Relaxed structures: P42/nmc ZrO2(001) on Pa-3 RuSe2(100)

5 cells of ZrO2(001) on 2 of RuSe2(100), with [2-10] along [011]; the film is strained by +4.8% and +4.8% in the plane and −1.6% along its normal. The learned potential PET-MAD placed the film on the substrate, for up to three pairs of terminations. DFT then relaxed up to 6 Å on each side of the interface, with the rest of the substrate held and the rest of the film rigid, and the same atoms of each slab alone.

The interface (70 O, 32 Ru, 64 Se and 35 Zr atoms), relaxed in r2SCAN+rVV10:
201
Lattice="5.9569 5.9569 0 -5.9569 5.9569 0 0 0 56" pbc="T T F"
Se -2.249 3.687 7.254
Se -0.731 6.66 7.256
Se 5.226 6.66 7.256
Se -2.249 9.644 7.254
Ru -0.069 2.888 8.076
Ru -2.91 5.866 8.078
Ru 3.046 5.866 8.078
Ru -0.069 8.845 8.076
Se 0.719 5.192 8.588
Se -3.697 8.173 8.586
Se 2.259 8.173 8.586
Se 0.719 11.149 8.588
Se -0.719 2.257 10.223
Se -2.257 5.235 10.223
Se 3.7 5.235 10.223
Se -0.718 8.213 10.223
Ru 0.002 0.006 10.917
Ru -2.975 2.984 10.916
Ru 2.982 2.984 10.916
Ru 0.002 5.963 10.917
Se 0.727 3.71 11.633
Se -3.704 6.691 11.634
Se 2.253 6.69 11.634
Se 0.727 9.667 11.633
Se -0.714 0.714 13.188
Se -2.264 3.692 13.188
Se 3.692 3.692 13.188
Se -0.714 6.671 13.188
Ru 0 2.978 13.902
Ru -2.978 5.957 13.902
Ru 2.978 5.957 13.902
Ru 0 8.935 13.902
Se 2.264 2.264 14.615
Se -5.243 5.243 14.615
Se 0.714 5.243 14.615
Se 2.264 8.221 14.615
Se -0.714 2.264 16.166
Se -2.264 5.243 16.166
Se 3.692 5.243 16.166
Se -0.714 8.221 16.166
Ru 0 0 16.88
Ru -2.978 2.978 16.88
Ru 2.978 2.978 16.88
Ru 0 5.957 16.88
Se 0.714 3.692 17.594
Se -3.692 6.671 17.594
Se 2.264 6.671 17.594
Se 0.714 9.649 17.594
Se -0.714 0.714 19.145
Se -2.264 3.692 19.145
Se 3.692 3.692 19.145
Se -0.714 6.671 19.145
Ru 0 2.978 19.858
Ru -2.978 5.957 19.858
Ru 2.978 5.957 19.858
Ru 0 8.935 19.858
Se 2.264 2.264 20.572
Se -5.243 5.243 20.572
Se 0.714 5.243 20.572
Se 2.264 8.221 20.572
Se -0.714 2.264 22.123
Se -2.264 5.243 22.123
Se 3.692 5.243 22.123
Se -0.714 8.221 22.123
Ru 0 0 22.837
Ru -2.978 2.978 22.837
Ru 2.978 2.978 22.837
Ru 0 5.957 22.837
Se 0.714 3.692 23.551
Se -3.692 6.671 23.551
Se 2.264 6.671 23.551
Se 0.714 9.649 23.551
Se -0.718 0.719 25.102
Se -2.263 3.697 25.096
Se 3.698 3.702 25.08
Se -0.716 6.671 25.091
Ru -0.003 2.98 25.822
Ru -2.978 5.957 25.801
Ru 2.97 5.957 25.83
Ru 0 8.933 25.82
Se 2.271 2.292 26.488
Se 0.704 5.258 26.536
Se 2.256 8.21 26.526
Se 0.696 11.213 26.532
Se -0.73 2.221 28.116
Se -2.266 5.184 28.06
Se 3.663 5.189 28.098
Se -0.723 8.148 28.081
Ru -0.008 5.898 28.741
Ru -2.973 8.84 28.688
Ru 2.959 8.889 28.687
Ru -0.074 11.824 28.747
Se -3.806 6.662 29.296
Se 0.866 3.727 29.399
Se 0.698 9.61 29.415
Se 2.197 6.724 29.516
O 4.925 5.865 30.811
O -0.803 6.135 30.825
O -2.369 8.557 30.841
O -1.005 3.161 31.246
O -3.435 4.672 31.323
Zr 4.094 4.236 31.774
Zr -2.682 6.583 31.773
Zr 0.082 4.734 31.959
Zr 1.781 9.03 32.033
Zr -0.735 1.435 32.118
O 2.212 4.642 32.531
O -4.694 7.096 32.58
O -0.127 9.499 32.666
O 3.285 7.867 32.901
O -1.542 5.387 33.142
O 0.854 6.692 33.439
O 4.59 5.656 33.522
O -2.385 7.87 33.515
O -0.11 3.102 33.658
O -3.869 4.053 33.822
Zr 2.595 6.088 34.323
Zr 1.649 2.332 34.44
Zr -2.026 3.586 34.548
Zr -0.843 7.004 34.549
Zr 0.241 10.671 34.489
O 2.378 4.161 35.256
O -4.779 6.433 35.292
O 3.636 7.65 35.428
O -0.058 8.815 35.37
O -1.031 5.185 35.552
O 1.526 6.389 36.176
O -2.083 7.498 36.23
O 0.531 2.707 36.26
O -3.153 3.953 36.285
O -0.798 11.073 36.262
Zr 0.118 0.855 37.176
Zr 1.309 4.43 37.176
Zr -2.265 5.621 37.176
Zr 2.501 8.004 37.176
Zr -1.073 9.195 37.176
O 3.098 3.836 38.158
O -0.477 5.028 38.158
O -4.051 6.219 38.158
O 4.289 7.41 38.158
O 0.715 8.602 38.158
O 0.716 2.643 38.751
O -2.858 3.834 38.751
O 1.907 6.217 38.751
O -1.667 7.409 38.751
O -0.475 10.983 38.751
Zr -1.074 3.236 39.736
Zr 3.692 5.619 39.736
Zr 0.118 6.81 39.736
Zr -3.456 8.002 39.736
Zr 1.309 10.384 39.736
O 3.097 3.833 40.719
O -0.477 5.024 40.719
O -4.051 6.215 40.719
O 4.289 7.407 40.719
O 0.715 8.598 40.719
O 0.712 2.642 41.308
O -2.862 3.833 41.308
O 1.903 6.216 41.308
O -1.671 7.407 41.308
O -0.479 10.981 41.308
Zr 0.118 0.855 42.294
Zr 1.309 4.43 42.294
Zr -2.265 5.621 42.294
Zr 2.501 8.004 42.294
Zr -1.073 9.195 42.294
O 2.986 3.497 43.191
O -0.588 4.688 43.191
O -4.162 5.88 43.191
O 4.178 7.071 43.191
O 0.604 8.262 43.191
O 0.464 1.851 44.169
O 1.655 5.425 44.169
O -1.919 6.616 44.169
O 2.847 8.999 44.169
O -0.728 10.19 44.169
Zr -1.439 2.192 45.023
Zr 3.326 4.575 45.023
Zr -0.248 5.766 45.023
Zr -3.822 6.958 45.023
Zr 0.943 9.34 45.023
O -0.574 3.925 45.819
O -4.148 5.116 45.819
O 4.192 6.307 45.819
O 0.618 7.499 45.819
O -2.956 8.69 45.819
O 1.2 1.339 46.976
O -2.374 2.53 46.976
O 2.391 4.913 46.976
O -1.183 6.105 46.976
O 0.008 9.679 46.976
Zr 2.075 3.032 47.741
Zr -1.499 4.223 47.741
Zr -5.073 5.414 47.741
Zr 3.267 6.606 47.741
Zr -0.307 7.797 47.741
O 0.203 3.652 48.549
O -3.371 4.844 48.549
O 4.969 6.035 48.549
O 1.395 7.226 48.549
O -2.179 8.418 48.549

The strained slab of P42/nmc ZrO2(001) alone (70 O and 35 Zr atoms), relaxed in r2SCAN+rVV10:
105
Lattice="5.9569 5.9569 0 -5.9569 5.9569 0 0 0 30.72" pbc="T T F"
O -0.664 1.988 6.558
O 4.101 4.371 6.559
O 0.527 5.562 6.558
O -3.048 6.753 6.559
O 1.718 9.136 6.557
Zr -0.095 3.693 7.357
Zr -3.669 4.884 7.356
Zr 4.67 6.076 7.357
Zr 1.096 7.267 7.356
Zr -2.478 8.459 7.357
O 1.784 3.371 8.125
O -1.79 4.562 8.124
O -5.364 5.753 8.125
O 2.976 6.945 8.125
O -0.598 8.136 8.124
O -0.387 2.784 9.282
O -3.961 3.974 9.281
O 4.379 5.167 9.283
O 0.805 6.357 9.282
O -2.769 7.55 9.283
Zr 1.456 2.453 10.086
Zr -2.118 3.644 10.086
Zr 2.647 6.027 10.086
Zr -0.926 7.218 10.086
Zr 0.265 10.792 10.086
O 2.302 4.128 10.936
O -1.273 5.32 10.935
O -4.847 6.511 10.935
O 3.493 7.702 10.936
O -0.081 8.894 10.935
O 0.353 2.805 11.897
O -3.221 3.997 11.897
O 5.119 5.188 11.897
O 1.544 6.379 11.897
O -2.029 7.571 11.897
Zr 0.093 0.906 12.802
Zr 1.284 4.48 12.802
Zr -2.29 5.672 12.802
Zr 2.475 8.054 12.802
Zr -1.099 9.246 12.802
O 3.072 3.887 13.784
O -0.502 5.078 13.784
O -4.076 6.27 13.784
O 4.264 7.461 13.784
O 0.689 8.652 13.784
O 0.691 2.694 14.376
O -2.883 3.885 14.376
O 1.882 6.268 14.376
O -1.692 7.459 14.376
O -0.501 11.034 14.376
Zr -1.099 3.287 15.362
Zr 3.667 5.67 15.362
Zr 0.092 6.861 15.362
Zr -3.482 8.052 15.362
Zr 1.284 10.435 15.362
O 3.072 3.883 16.345
O -0.502 5.075 16.345
O -4.076 6.266 16.345
O 4.263 7.457 16.345
O 0.689 8.649 16.345
O 0.687 2.692 16.934
O -2.887 3.884 16.934
O 1.878 6.266 16.934
O -1.696 7.458 16.934
O -0.505 11.032 16.934
Zr 0.093 0.906 17.919
Zr 1.284 4.48 17.919
Zr -2.29 5.672 17.919
Zr 2.475 8.054 17.919
Zr -1.099 9.246 17.919
O 2.961 3.548 18.817
O -0.613 4.739 18.817
O -4.187 5.93 18.817
O 4.152 7.122 18.817
O 0.578 8.313 18.817
O 0.439 1.901 19.795
O 1.63 5.476 19.795
O -1.944 6.667 19.795
O 2.821 9.05 19.795
O -0.753 10.241 19.795
Zr -1.465 2.243 20.649
Zr 3.301 4.626 20.649
Zr -0.273 5.817 20.649
Zr -3.847 7.008 20.649
Zr 0.918 9.391 20.649
O -0.599 3.975 21.445
O -4.173 5.167 21.445
O 4.167 6.358 21.445
O 0.592 7.549 21.445
O -2.982 8.741 21.445
O 1.174 1.39 22.602
O -2.4 2.581 22.602
O 2.366 4.964 22.602
O -1.208 6.155 22.602
O -0.017 9.729 22.602
Zr 2.05 3.082 23.366
Zr -1.524 4.274 23.366
Zr -5.098 5.465 23.366
Zr 3.241 6.657 23.366
Zr -0.333 7.848 23.366
O 0.178 3.703 24.174
O -3.396 4.894 24.174
O 4.944 6.086 24.174
O 1.369 7.277 24.174
O -2.205 8.468 24.174
